Relaxed point defects in AgCuCdGeSe4 (I-4)

Each is one defect in a periodic cell, named by the atoms that it adds and removes. Nearby atoms may have rearranged, and its site needn't be the most stable one. Unless it was free, the lattice is the bulk crystal's, which may come from another functional.

Cd in place of one Cu atom (Ag12Cd13Cu11Ge12Se48, charge +1), relaxed in r2SCAN:
96
Lattice="-8.8303 -8.8303 -5.6965 8.8303 -8.8303 -5.6965 5.8869 -5.8869 11.393" pbc="T T T"
Se 1.7 -16.234 -10.025
Cd 0.052 -14.645 -8.636
Se 1.611 -19.073 -7.228
Se -4.384 -13.038 -7.104
Se 1.503 -13.021 -7.1
Ag 3.01 -14.675 -5.77
Cu -5.868 -11.781 -5.709
Cu 0.007 -11.778 -5.698
Cu 5.905 -11.785 -5.707
Ag 2.932 -8.868 -5.695
Se 4.653 -19.16 -4.293
Se -1.236 -13.276 -4.294
Se 4.646 -13.263 -4.292
Se -4.605 -10.278 -4.338
Se 1.251 -10.293 -4.29
Se 7.141 -10.257 -4.332
Se -1.252 -7.401 -4.295
Se 4.61 -7.392 -4.336
Se 1.408 -16.053 -4.166
Cd 8.781 -11.861 -2.952
Ge -5.835 -8.823 -2.902
Ge 5.839 -8.845 -2.903
Cd -2.935 -5.889 -2.856
Cd 3.024 -17.721 -2.752
Ge -0.013 -14.674 -2.786
Ge 5.883 -14.731 -2.85
Cd -2.946 -11.779 -2.842
Cd 2.939 -11.785 -2.844
Ge 0 -8.844 -2.844
Cd 2.933 -5.897 -2.848
Se 7.214 -7.422 -1.525
Se 4.444 -21.857 -1.397
Se -1.433 -15.965 -1.359
Se 4.461 -15.954 -1.357
Se 7.336 -13.479 -1.404
Se 1.439 -13.444 -1.351
Se -1.44 -10.099 -1.396
Se 4.436 -10.06 -1.396
Se -4.437 -7.602 -1.399
Se 1.436 -7.584 -1.398
Se -1.434 -4.207 -1.399
Ag 5.828 -11.82 -0.086
Ag 5.91 -17.663 0.001
Cu 2.937 -14.714 0.017
Cu 8.827 -14.723 0.004
Ag -0.012 -11.762 0.032
Cu -2.925 -8.839 -0.005
Cu 2.926 -8.825 0.007
Cd 8.83 -8.833 0
Ag -0.012 -5.905 -0.007
Ag 11.806 -11.825 0.092
Ag 5.835 -5.843 0.098
Se 4.185 -19.087 1.361
Se 1.691 -16.22 1.403
Se 7.581 -16.22 1.405
Se -1.694 -13.224 1.401
Se 4.196 -13.223 1.41
Se 10.071 -13.234 1.414
Se 1.695 -10.331 1.405
Se -1.692 -7.339 1.398
Se 4.181 -7.346 1.418
Se 1.71 -4.473 1.354
Se 7.423 -10.448 1.533
Ge 2.946 -17.665 2.85
Ge 8.845 -17.658 2.848
Cd -0.003 -14.727 2.851
Cd 5.882 -14.734 2.854
Cd 11.791 -14.738 2.86
Ge -2.931 -11.784 2.857
Ge 2.939 -11.778 2.856
Ge 8.841 -11.832 2.91
Cd 0.003 -8.837 2.853
Ge 2.933 -5.886 2.862
Cd 5.811 -8.793 2.958
Se 4.389 -16.426 4.305
Se 10.281 -16.419 4.308
Se 7.374 -13.052 4.338
Se 1.501 -13.038 4.296
Se -1.495 -10.529 4.305
Se 4.355 -10.542 4.346
Se 10.251 -10.525 4.332
Se 1.496 -7.139 4.31
Se 4.387 -4.636 4.301
Ag -2.931 -14.722 5.664
Ag 2.963 -14.709 5.676
Cu 0.014 -11.78 5.687
Cu 5.88 -11.78 5.712
Cu 11.777 -11.78 5.69
Ag 2.928 -8.824 5.713
Ag 8.822 -8.83 5.735
Cu 5.872 -5.883 5.706
Se 1.25 -10.284 7.096
Se 7.133 -10.281 7.097
Se 4.635 -7.397 7.092
Ge 5.891 -8.834 8.548
Se 7.336 -7.592 9.999

One Cu vacancy (Ag12Cd12Cu11Ge12Se48, charge -1), relaxed in r2SCAN:
95
Lattice="-8.8303 -8.8303 -5.6965 8.8303 -8.8303 -5.6965 5.8869 -5.8869 11.393" pbc="T T T"
Se 1.691 -16.221 -9.99
Cd -0.056 -14.809 -8.473
Se 1.44 -18.754 -7.057
Se 1.51 -13.075 -7.081
Se -4.381 -13.039 -7.074
Ag -2.865 -14.777 -5.789
Cu 0.013 -11.797 -5.708
Cu 5.866 -11.773 -5.686
Ag 2.928 -8.847 -5.691
Ag 8.811 -8.831 -5.671
Ag 2.878 -14.812 -5.573
Se 4.584 -19.17 -4.31
Se 1.079 -16.208 -4.331
Se -1.266 -13.274 -4.291
Se 4.615 -13.298 -4.308
Se -4.621 -10.276 -4.305
Se 1.237 -10.284 -4.29
Se 7.117 -10.281 -4.286
Se -1.257 -7.386 -4.295
Se 4.608 -7.388 -4.309
Cd 2.847 -17.61 -2.916
Ge 0.018 -14.719 -2.849
Ge 5.882 -14.706 -2.828
Cd -2.949 -11.788 -2.839
Cd 2.949 -11.779 -2.837
Cd 8.87 -11.697 -2.773
Ge -5.9 -8.861 -2.841
Ge -0.01 -8.833 -2.834
Ge 5.885 -8.801 -2.838
Cd -2.957 -5.893 -2.837
Cd 2.938 -5.887 -2.843
Se 4.434 -21.86 -1.389
Se 4.422 -15.986 -1.414
Se -1.464 -15.949 -1.403
Se 1.436 -13.453 -1.38
Se 7.306 -13.436 -1.38
Se -1.463 -10.07 -1.378
Se 4.45 -10.097 -1.401
Se 7.365 -7.733 -1.354
Se -4.465 -7.567 -1.399
Se 1.437 -7.58 -1.382
Se -1.453 -4.192 -1.388
Ag 11.663 -11.707 -0.094
Ag 5.861 -17.666 0.001
Cu 2.943 -14.722 -0.001
Cu 8.813 -14.701 0.003
Ag -0.011 -11.766 0.009
Cu -2.978 -8.821 0.016
Cu 2.963 -8.831 -0.001
Ag -0.007 -5.883 0.017
Cu 2.936 -2.947 0.007
Ag 5.94 -11.694 0.11
Se 4.204 -19.128 1.42
Se 1.687 -16.227 1.397
Se 7.567 -16.229 1.387
Se -1.708 -13.211 1.401
Se 4.2 -13.205 1.383
Se 10.078 -13.213 1.408
Se 1.69 -10.324 1.399
Se 7.728 -10.287 1.357
Se -1.703 -7.326 1.408
Se 4.218 -7.316 1.39
Se 1.67 -4.43 1.42
Cd -0.009 -14.718 2.845
Cd 5.879 -14.723 2.839
Ge -2.976 -11.762 2.844
Ge 2.95 -11.769 2.849
Ge 8.795 -11.767 2.848
Cd 5.967 -8.879 2.773
Ge 2.948 -5.889 2.842
Ge 2.94 -17.677 2.853
Ge 8.805 -17.683 2.855
Cd 11.751 -14.721 2.85
Cd -0.009 -8.83 2.854
Se 4.389 -16.418 4.296
Se 10.251 -16.423 4.301
Se 1.498 -13.019 4.298
Se 7.371 -13.042 4.309
Se -1.518 -10.523 4.299
Se 4.397 -10.502 4.281
Se 10.263 -10.53 4.298
Se 1.49 -7.131 4.3
Se 4.347 -4.62 4.323
Ag 2.948 -14.715 5.685
Cu -0.014 -11.774 5.7
Cu 5.874 -11.764 5.697
Cu 11.763 -11.769 5.701
Ag 2.934 -8.833 5.687
Ag 8.818 -8.819 5.668
Cu 5.866 -5.876 5.697
Se 1.247 -10.272 7.087
Se 7.139 -10.267 7.092
Se 4.623 -7.389 7.096
Ge 5.88 -8.831 8.549
Se 7.319 -7.575 10.004

One Ag vacancy (Ag11Cd12Cu12Ge12Se48, charge -1), relaxed in r2SCAN:
95
Lattice="-8.8303 -8.8303 -5.6965 8.8303 -8.8303 -5.6965 5.8869 -5.8869 11.393" pbc="T T T"
Se 1.591 -16.407 -10.126
Cd 0.058 -14.801 -8.646
Se 1.521 -18.924 -7.107
Se 1.491 -13.054 -7.136
Se -4.413 -12.983 -7.083
Cu -5.968 -11.685 -5.761
Cu 0.016 -17.661 -5.715
Ag -2.955 -14.699 -5.725
Ag 2.961 -14.693 -5.694
Cu 0.022 -11.792 -5.713
Cu 5.979 -11.709 -5.639
Se 7.253 -10.085 -4.436
Se 4.634 -19.17 -4.275
Se 1.265 -16.156 -4.303
Se -1.251 -13.276 -4.305
Se 4.671 -13.247 -4.308
Se -4.634 -10.282 -4.302
Se 1.259 -10.276 -4.31
Se -1.249 -7.392 -4.307
Se 4.641 -7.375 -4.295
Cd -2.946 -11.771 -2.85
Cd 2.958 -11.774 -2.853
Cd 8.785 -11.682 -2.945
Ge 5.931 -8.851 -2.893
Ge -5.908 -8.804 -2.888
Cd 2.955 -17.656 -2.837
Ge 0 -14.72 -2.848
Ge 5.899 -14.693 -2.834
Ge 0.003 -8.834 -2.849
Cd -2.941 -5.88 -2.846
Cd 2.956 -5.886 -2.846
Se -1.441 -15.968 -1.385
Se 4.451 -15.946 -1.378
Se 1.437 -13.453 -1.399
Se 7.37 -13.432 -1.419
Se -1.443 -10.077 -1.389
Se 4.472 -10.088 -1.418
Se -4.453 -7.572 -1.41
Se 1.443 -7.583 -1.393
Se 7.327 -7.565 -1.407
Se -1.442 -4.199 -1.405
Se 4.649 -21.965 -1.26
Cu 3.032 -20.687 -0.062
Ag 0.025 -17.666 -0.001
Ag 5.886 -17.663 0.016
Cu 2.92 -14.71 0.015
Cu 8.849 -14.709 -0.002
Ag -0.007 -11.769 0.018
Ag 5.897 -11.779 0.002
Ag 11.771 -11.772 0.01
Cu -2.959 -8.828 0.007
Cu 2.966 -8.836 -0.013
Ag 0.009 -5.878 0.008
Se 4.188 -19.116 1.391
Se 1.663 -16.192 1.437
Se 7.588 -16.21 1.396
Se -1.683 -13.211 1.417
Se 4.195 -13.211 1.403
Se 10.121 -13.244 1.438
Se 1.705 -10.325 1.397
Se 7.599 -10.331 1.398
Se -1.697 -7.321 1.402
Se 4.203 -7.322 1.393
Se 1.697 -4.419 1.385
Ge 2.942 -17.664 2.841
Cd 5.887 -8.834 2.85
Ge 2.942 -5.867 2.84
Ge 8.845 -17.655 2.861
Cd 5.893 -14.717 2.851
Ge -2.96 -11.799 2.897
Ge 2.931 -11.781 2.868
Ge 8.862 -11.774 2.853
Cd 0.001 -8.828 2.855
Cd -0.084 -14.771 2.954
Cd 11.871 -14.669 2.956
Se 4.392 -16.414 4.299
Se 10.298 -16.423 4.316
Se 1.476 -13.013 4.321
Se 7.399 -13.018 4.301
Se -1.486 -10.515 4.305
Se 4.383 -10.518 4.307
Se 10.312 -10.546 4.32
Se 1.516 -7.137 4.299
Se 4.39 -4.636 4.307
Ag 2.937 -14.715 5.683
Ag 8.847 -14.72 5.691
Cu 5.896 -11.767 5.701
Ag 2.931 -8.839 5.726
Cu 5.879 -5.888 5.72
Cu -0.079 -11.833 5.771
Se 1.225 -10.291 7.092
Se 7.149 -10.26 7.109
Se 4.624 -7.401 7.111
Ge 5.92 -8.8 8.587
Se 7.129 -7.464 10.131

As in place of one Se atom (Ag6AsCd6Cu6Ge6Se23, charge +1), loosely relaxed in r2SCAN:
48
Lattice="2.9434 -8.8303 -5.6965 2.9434 8.8303 -5.6965 8.8303 -2.9434 5.6965" pbc="T T T"
Cd 5.886 -3 -8.67
Se 7.443 -1.368 -7.213
Se 4.291 1.381 -7.227
Se 4.403 -4.615 -7.099
Cu 5.981 0.157 -6.257
Ag 8.875 -3.022 -5.711
Cu 5.8 -5.764 -5.554
Ag 2.909 2.903 -5.585
Cu 5.836 5.899 -5.637
Se 13.01 -4.418 -4.352
Se 10.512 -1.506 -4.377
Se 4.616 -7.418 -4.314
Se 4.678 4.286 -4.314
Se 7.12 -4.288 -4.241
As 6.836 0.951 -4.193
Se 5.1 -0.881 -4.11
Ge 5.907 -8.854 -2.9
Cd 3.009 -5.838 -2.9
Ge 11.764 -2.943 -2.94
Cd 8.834 -5.87 -2.848
Cd 8.881 -0.072 -2.807
Ge 5.817 2.773 -2.81
Ge 11.765 2.896 -2.84
Cd 8.781 5.855 -2.817
Ge 6.054 -2.778 -2.715
Cd 2.928 0.099 -2.662
Se 10.311 -10.107 -1.395
Se 7.355 -7.634 -1.412
Se 10.254 -4.061 -1.43
Se 4.405 -4.033 -1.449
Se 1.448 -1.718 -1.404
Se 10.359 1.629 -1.38
Se 7.31 4.089 -1.436
Se 7.463 -1.679 -1.17
Se 4.364 1.773 -1.202
Ag 11.475 -6.007 -0.425
Ag 5.976 -5.763 -0.398
Cu 8.884 -8.826 0.025
Ag 5.889 0.035 -0.001
Cu 8.83 2.892 -0.046
Cu 8.793 -3.038 0.249
Se 10.126 -7.293 1.375
Se 7.458 -4.572 1.436
Se 4.223 -1.453 1.375
Se 7.587 1.447 1.415
Se 10.087 -1.479 1.485
Ge 8.807 -0.009 2.876
Ag 8.821 -2.968 5.665

As in place of one Se atom (Ag6AsCd6Cu6Ge6Se23, atomic moments summing to 0.7 μB), relaxed in r2SCAN:
48
Lattice="2.9434 -8.8303 -5.6965 2.9434 8.8303 -5.6965 8.8303 -2.9434 5.6965" pbc="T T T"
Cd 5.894 -2.952 -8.557
Cd 5.879 2.918 -8.505
Se 4.369 -4.616 -7.087
Se 7.386 -1.242 -7.103
Se 4.343 1.214 -7.091
Ag 2.945 -8.829 -5.695
Cu 5.867 -5.868 -5.705
Ag 8.823 -2.936 -5.702
Cu 5.871 0.014 -5.694
Ag 2.972 2.957 -5.672
Cu 5.878 5.87 -5.688
Ag 8.832 2.923 -5.618
As 7.151 1.462 -4.401
Se 4.632 -7.378 -4.294
Se 7.126 -4.378 -4.306
Se 13.026 -4.392 -4.301
Se 4.631 -1.49 -4.284
Se 10.516 -1.493 -4.318
Se 4.644 4.387 -4.27
Ge 5.894 -8.823 -2.851
Cd 8.84 -5.891 -2.898
Ge 11.741 -2.954 -2.879
Cd 8.808 0.087 -2.932
Ge 5.932 2.859 -2.886
Ge 5.909 -2.94 -2.827
Cd 2.958 0.031 -2.822
Ge 11.795 2.936 -2.824
Cd 8.81 5.864 -2.825
Se 10.328 -10.083 -1.399
Se 7.342 -7.553 -1.411
Se 4.454 -4.202 -1.371
Se 10.304 -4.205 -1.416
Se 1.468 -1.68 -1.384
Se 7.359 -1.663 -1.408
Se 4.437 1.705 -1.375
Se 10.352 1.694 -1.378
Se 7.306 4.192 -1.387
Cu 8.828 -8.816 -0.016
Ag 11.755 -5.866 0.011
Cu 8.825 -2.935 -0.009
Ag 5.882 -0.012 -0.021
Cu 8.831 2.957 -0.03
Se 10.094 -7.342 1.418
Se 7.602 -4.437 1.42
Se 4.195 -1.446 1.403
Se 10.087 -1.444 1.398
Se 7.586 1.434 1.368
Ge 8.828 0.002 2.845

As in place of one Se atom (Ag12AsCd12Cu12Ge12Se47, charge -1), relaxed in r2SCAN:
96
Lattice="-8.8303 -8.8303 -5.6965 8.8303 -8.8303 -5.6965 5.8869 -5.8869 11.393" pbc="T T T"
Ag 0.004 -17.654 -11.388
Se 1.686 -16.209 -9.983
Cd 0.008 -14.718 -8.484
Se 1.49 -18.913 -7.103
Se -4.376 -13.034 -7.091
Se 1.547 -13.027 -7.074
Ag 2.941 -20.573 -5.681
Ag -2.906 -14.702 -5.673
Cu -5.875 -11.776 -5.699
Cu 0.015 -11.79 -5.703
Cu 5.907 -11.773 -5.707
Ag 2.932 -8.84 -5.696
Ag 2.934 -14.712 -5.586
As 1.26 -16.171 -4.442
Se 4.623 -19.141 -4.265
Se -1.246 -13.254 -4.271
Se 4.667 -13.248 -4.285
Se -4.629 -10.272 -4.294
Se 1.252 -10.281 -4.294
Se 7.138 -10.261 -4.305
Se -1.245 -7.388 -4.304
Se 4.614 -7.382 -4.318
Cd 2.83 -17.554 -2.925
Ge 0.072 -14.796 -2.926
Cd 8.832 -11.772 -2.86
Ge 5.869 -8.819 -2.852
Cd -2.946 -5.892 -2.857
Cd 2.943 -5.879 -2.854
Ge 5.885 -14.712 -2.825
Cd -2.924 -11.785 -2.848
Cd 2.918 -11.818 -2.82
Ge -5.884 -8.826 -2.839
Ge 0.002 -8.834 -2.843
Se 4.455 -21.852 -1.395
Se 4.457 -15.969 -1.384
Se -1.444 -15.931 -1.394
Se 1.413 -13.47 -1.388
Se 7.344 -13.452 -1.393
Se -1.453 -10.059 -1.384
Se 4.435 -10.093 -1.402
Se -4.453 -7.552 -1.396
Se 1.446 -7.573 -1.396
Se 7.314 -7.6 -1.385
Se -1.434 -4.202 -1.406
Ag -0.006 -17.642 -0.051
Cu 2.95 -20.606 0
Ag 5.882 -17.663 0.008
Cu 2.938 -14.714 -0.015
Cu 8.842 -14.713 -0.004
Ag -0.009 -11.77 -0.013
Ag 5.874 -11.787 0.003
Cu -2.972 -8.819 0.012
Cu 2.947 -8.83 0.001
Cu 8.812 -8.827 0.018
Ag -0.008 -5.894 0.007
Se 4.207 -19.118 1.412
Se 1.692 -16.225 1.383
Se 7.577 -16.202 1.384
Se -1.692 -13.213 1.395
Se 4.179 -13.219 1.403
Se 10.088 -13.212 1.4
Se 7.563 -10.357 1.401
Se 1.687 -10.329 1.397
Se -1.699 -7.326 1.406
Se 4.208 -7.33 1.394
Se 1.695 -4.45 1.387
Ge 2.945 -17.66 2.846
Ge 8.825 -17.643 2.848
Cd 0.006 -14.719 2.829
Cd 5.88 -14.715 2.845
Ge -2.944 -11.761 2.841
Cd -0.005 -8.827 2.847
Ge 2.958 -5.884 2.846
Cd 11.772 -14.707 2.856
Ge 2.948 -11.763 2.855
Ge 8.837 -11.769 2.864
Cd 5.933 -8.801 2.87
Se 4.392 -16.414 4.299
Se 10.28 -16.404 4.304
Se 1.5 -13.025 4.3
Se 7.385 -13.035 4.299
Se -1.497 -10.519 4.304
Se 4.398 -10.512 4.299
Se 10.28 -10.53 4.306
Se 1.508 -7.136 4.294
Se 4.369 -4.62 4.313
Ag 2.947 -14.719 5.694
Cu 0 -11.775 5.702
Cu 5.896 -11.772 5.695
Ag 2.948 -8.829 5.693
Cu 5.876 -5.878 5.7
Se 1.252 -10.261 7.09
Se 7.147 -10.258 7.082
Se 4.629 -7.382 7.1
Ge 5.894 -8.825 8.543
Se 7.337 -7.574 9.998

As in place of one Ag atom (Ag5AsCd6Cu6Ge6Se24, charge +2), loosely relaxed in r2SCAN:
48
Lattice="2.9434 -8.8303 -5.6965 2.9434 8.8303 -5.6965 8.8303 -2.9434 5.6965" pbc="T T T"
Cd 5.994 -3.022 -8.5
Ge 8.856 -0.072 -8.514
Cd 5.818 2.984 -8.528
Se 4.367 -4.603 -7.087
Se 7.371 -1.246 -7.067
Se 4.406 1.249 -7.089
Cu 5.843 -5.893 -5.748
Ag 8.772 -2.985 -5.668
Cu 5.872 -0.001 -5.664
Ag 2.952 2.911 -5.674
Ag 8.824 2.967 -5.672
Cu 11.716 0.039 -5.645
Se 4.598 -7.417 -4.347
Se 7.08 -4.435 -4.293
Se 13.063 -4.429 -4.297
Se 4.62 -1.51 -4.299
Se 10.488 -1.518 -4.323
Se 7.147 1.494 -4.298
Se 4.661 4.352 -4.316
Cd 8.824 -5.873 -2.863
Cd 3.009 0.064 -2.883
Ge 11.711 2.927 -2.864
Cd 8.787 5.837 -2.869
Ge 5.869 -2.956 -2.849
Ge 11.76 -2.885 -2.844
Cd 8.797 -0.023 -2.842
Ge 5.908 2.926 -2.842
Se 10.266 -10.006 -1.408
Se 7.307 -7.559 -1.409
Se 4.417 -4.211 -1.408
Se 10.35 -4.191 -1.432
Se 1.491 -1.699 -1.355
Se 7.313 -1.715 -1.388
Se 4.461 1.699 -1.378
Se 10.341 1.654 -1.392
Se 7.318 4.202 -1.373
Ag 11.769 -5.853 -0.004
Cu 8.843 -2.953 -0.047
Cu 2.992 -2.947 0.044
Ag 5.948 0.035 0.002
Cu 8.856 2.943 -0.045
Se 10.077 -7.287 1.387
Se 7.59 -4.417 1.39
Se 10.072 -1.469 1.393
Se 4.238 -1.42 1.379
Se 7.609 1.482 1.397
Ge 8.876 0.033 2.808
As 8.813 -2.963 5.663

As in place of one Cu atom (Ag6AsCd6Cu5Ge6Se24, charge +2), relaxed in r2SCAN:
48
Lattice="2.9434 -8.8303 -5.6965 2.9434 8.8303 -5.6965 8.8303 -2.9434 5.6965" pbc="T T T"
Cd 5.786 -3.048 -8.651
Se 7.483 -1.407 -7.22
Se 4.298 1.406 -7.219
Se 4.379 -4.655 -7.086
Cu 5.876 -5.89 -5.702
As 5.866 -0.022 -5.717
Ag 8.863 -2.984 -5.581
Ag 2.904 2.977 -5.597
Se 4.631 -7.412 -4.338
Se 7.133 -4.42 -4.289
Se 13.034 -4.371 -4.34
Se 10.538 -1.473 -4.322
Se 4.668 4.387 -4.329
Se 4.503 -1.615 -4.174
Se 7.247 1.577 -4.214
Cd 3.04 -5.788 -2.965
Ge 5.952 -8.796 -2.916
Ge 11.717 -2.995 -2.912
Ge 11.774 2.933 -2.851
Cd 8.853 -5.912 -2.85
Ge 5.957 -3.001 -2.779
Cd 8.915 -0.069 -2.757
Cd 2.842 0.073 -2.752
Ge 5.836 2.996 -2.781
Se 10.318 -10.078 -1.406
Se 7.33 -7.585 -1.391
Se 4.432 -4.176 -1.371
Se 10.305 -4.169 -1.397
Se 1.425 -1.704 -1.379
Se 7.328 -1.675 -1.351
Se 4.449 1.684 -1.361
Se 10.338 1.695 -1.38
Se 7.334 4.207 -1.382
Ag 11.72 -5.91 -0.089
Ag 5.937 -5.843 -0.073
Cu 8.841 -8.818 -0.03
Cu 2.939 -2.912 -0.009
Cu 8.809 -2.948 0.021
Ag 5.895 0.01 0.048
Cu 8.831 2.951 -0.011
Se 10.071 -7.327 1.378
Se 7.576 -4.456 1.404
Se 4.212 -1.46 1.385
Se 10.059 -1.449 1.402
Se 7.593 1.456 1.389
Cd 5.906 -2.951 2.848
Ge 8.808 -0.002 2.844
Ag 8.823 -2.928 5.647

As in place of one Cd atom (Ag6AsCd5Cu6Ge6Se24, charge +1), relaxed in r2SCAN:
48
Lattice="2.9434 -8.8303 -5.6965 2.9434 8.8303 -5.6965 8.8303 -2.9434 5.6965" pbc="T T T"
Cd 5.885 -2.953 -8.538
Ge 8.905 -0.07 -8.505
Se 4.4 -4.652 -7.079
Se 7.393 -1.262 -7.086
Se 4.502 1.328 -7.127
Ag 2.967 -8.802 -5.687
Cu 5.869 -5.914 -5.674
Ag 2.962 -2.946 -5.732
Ag 8.827 -2.94 -5.68
Cu 5.933 0.028 -5.682
Ag 2.963 2.932 -5.719
Ag 8.776 2.956 -5.711
Cu 5.836 5.848 -5.692
Se 4.702 -7.454 -4.261
Se 7.144 -4.416 -4.296
Se 13.046 -4.382 -4.311
Se 4.622 -1.485 -4.33
Se 10.532 -1.477 -4.304
Se 7.145 1.506 -4.256
Se 4.614 4.357 -4.275
As 2.944 -5.907 -3.012
Ge 5.858 -2.969 -2.911
Ge 11.801 -2.924 -2.89
Cd 2.933 0.02 -2.857
Cd 8.87 -5.882 -2.827
Cd 8.813 -0.031 -2.821
Ge 5.878 2.941 -2.81
Ge 11.718 2.987 -2.829
Se 4.286 -4.303 -1.486
Se 10.341 -10.077 -1.397
Se 7.341 -7.567 -1.374
Se 10.372 -4.134 -1.387
Se 1.438 -1.679 -1.399
Se 7.254 -1.742 -1.39
Se 4.438 1.671 -1.378
Se 10.316 1.691 -1.386
Se 7.325 4.214 -1.379
Cu 8.865 -8.809 0.007
Cu 8.809 -2.926 -0.023
Ag 5.903 0.009 0.032
Cu 8.825 2.962 -0.01
Se 10.053 -7.252 1.405
Se 7.552 -4.438 1.358
Se 4.21 -1.493 1.369
Se 10.077 -1.438 1.376
Se 7.594 1.456 1.4
Cd 5.897 -2.95 2.846
Ge 8.838 0.001 2.846

One Se vacancy (Ag6Cd6Cu6Ge6Se23, charge +2), relaxed in r2SCAN+rVV10:
47
Lattice="2.9314 -8.7942 -5.6514 2.9314 8.7942 -5.6514 8.7942 -2.9314 5.6514" pbc="T T T"
Cd 5.933 -2.995 -8.502
Ge 8.787 -0.015 -8.484
Se 4.361 -4.586 -7.041
Se 7.432 -1.342 -7.019
Se 4.354 1.29 -7.02
Cu 5.609 -0.371 -5.989
Ag 3.001 -2.842 -5.652
Cu 5.769 -5.825 -5.609
Cu 5.775 5.867 -5.613
Ag 8.793 -2.947 -5.478
Se 4.58 -7.376 -4.259
Se 13.049 -4.423 -4.273
Se 10.591 -1.54 -4.277
Se 4.639 4.299 -4.293
Se 7.081 -4.392 -4.23
Se 4.611 -1.402 -4.183
Ge 5.978 2.788 -2.917
Cd 8.803 -5.918 -2.821
Cd 2.927 -5.842 -2.843
Ge 11.8 -3.01 -2.822
Ge 5.856 -2.911 -2.801
Cd 2.886 0.088 -2.757
Cd 8.73 5.865 -2.797
Cd 9.207 -0.39 -2.403
Se 10.295 -10.051 -1.412
Se 10.27 -4.175 -1.395
Se 4.359 -4.135 -1.356
Se 1.435 -1.671 -1.388
Se 4.351 1.807 -1.388
Se 10.22 1.79 -1.397
Se 7.204 4.234 -1.371
Se 7.322 -7.614 -1.349
Se 7.209 -1.624 -1.277
Ag 6.141 -5.635 -0.339
Cu 8.88 -8.8 0.012
Cu 8.78 -2.901 -0.015
Ag 5.722 0.136 -0.012
Ag 11.677 0.09 -0.048
Cu 8.702 3.039 -0.008
Se 10.086 -7.259 1.344
Se 7.539 1.441 1.338
Se 7.533 -4.38 1.41
Se 4.165 -1.431 1.364
Se 10.054 -1.41 1.355
Ge 8.809 -5.855 2.791
Ge 8.784 0.009 2.795
Ag 8.787 -2.924 5.624

One Se vacancy (Ag6Cd6Cu6Ge6Se23, charge -2), loosely relaxed in r2SCAN+rVV10:
47
Lattice="2.9314 -8.7942 -5.6514 2.9314 8.7942 -5.6514 8.7942 -2.9314 5.6514" pbc="T T T"
Cd 5.82 -2.964 -8.427
Se 7.481 -1.305 -7.072
Se 4.296 1.406 -7.119
Se 4.326 -4.622 -6.952
Cu 5.756 -0.112 -6.166
Cu 5.986 -5.853 -5.719
Ag 8.912 -2.913 -5.508
Ag 3.054 -2.711 -5.549
Ag 2.888 2.963 -5.49
Ag 7.86 2.111 -4.904
Se 4.796 -1.192 -4.372
Se 4.676 -7.326 -4.286
Se 7.206 -4.393 -4.311
Se 12.963 -4.38 -4.273
Se 10.533 -1.385 -4.263
Se 4.59 4.428 -4.219
Cd 8.6 0.237 -3.056
Ge 6.131 2.848 -3.112
Ge 11.691 -2.904 -2.853
Cd 3.028 0.08 -2.924
Ge 5.947 -8.767 -2.842
Ge 5.71 -3 -2.761
Cd 8.68 -5.87 -2.717
Cd 3.093 -5.758 -2.712
Se 4.558 1.765 -1.557
Se 7.414 -1.615 -1.543
Se 7.289 4.235 -1.461
Se 10.248 -10.049 -1.394
Se 10.262 -4.143 -1.378
Se 1.584 -1.632 -1.399
Se 10.339 1.683 -1.4
Se 7.085 -7.435 -1.143
Se 4.512 -4.656 -0.832
Ag 5.949 0.03 -0.187
Cu 8.824 -8.664 -0.053
Cu 8.749 2.927 -0.092
Cu 3.024 -3.001 -0.004
Cu 8.601 -2.954 0.007
Ag 0.039 -0.007 0.017
Se 7.466 -4.656 1.271
Se 4.283 -1.382 1.326
Se 10.187 -7.254 1.403
Se 9.94 -1.471 1.396
Se 7.483 1.495 1.425
Cd 5.934 -3.002 2.728
Ge 8.871 -5.831 2.841
Ge 8.76 0.031 2.833

One Se vacancy (Ag6Cd6Cu6Ge6Se23, charge -1, atomic moments summing to 0.6 μB), relaxed in r2SCAN+rVV10:
47
Lattice="2.9314 -8.7942 -5.6514 2.9314 8.7942 -5.6514 8.7942 -2.9314 5.6514" pbc="T T T"
Ag 5.848 0.034 -11.268
Cd 5.901 -2.967 -8.513
Se 4.387 -4.625 -7.035
Se 7.471 -1.355 -7.036
Se 4.369 1.28 -6.98
Cu 5.683 -0.361 -5.953
Cu 5.97 -5.893 -5.744
Ag 2.945 -2.908 -5.659
Ag 8.914 -2.949 -5.448
Ag 8.16 2.382 -4.925
Se 4.642 4.446 -4.354
Se 4.655 -7.326 -4.278
Se 7.15 -4.421 -4.27
Se 12.981 -4.402 -4.27
Se 4.633 -1.513 -4.208
Se 10.555 -1.422 -4.2
Cd 8.632 0.275 -3.178
Ge 6.178 2.898 -3.18
Ge 5.901 -8.773 -2.813
Ge 5.923 -2.982 -2.769
Ge 11.751 -2.941 -2.812
Cd 2.996 0.12 -2.812
Cd 8.737 -5.915 -2.687
Cd 3.026 -5.824 -2.733
Se 4.596 1.781 -1.57
Se 7.387 -1.586 -1.506
Se 10.253 -9.999 -1.381
Se 10.269 -4.154 -1.35
Se 1.475 -1.586 -1.417
Se 10.282 1.692 -1.414
Se 7.273 4.25 -1.43
Se 7.094 -7.427 -1.177
Se 4.581 -4.288 -1.18
Cu 2.99 -2.889 -0.09
Ag 5.88 0.039 -0.107
Cu 8.749 2.952 -0.071
Cu 8.777 -8.683 -0.029
Cu 8.651 -2.933 0.001
Ag 11.679 0.05 0.081
Se 7.439 -4.578 1.282
Se 10.109 -7.299 1.445
Se 9.974 -1.455 1.375
Se 4.241 -1.387 1.36
Se 7.497 1.493 1.397
Ge 8.806 -5.826 2.832
Cd 5.906 -2.953 2.809
Ge 8.768 0.03 2.809
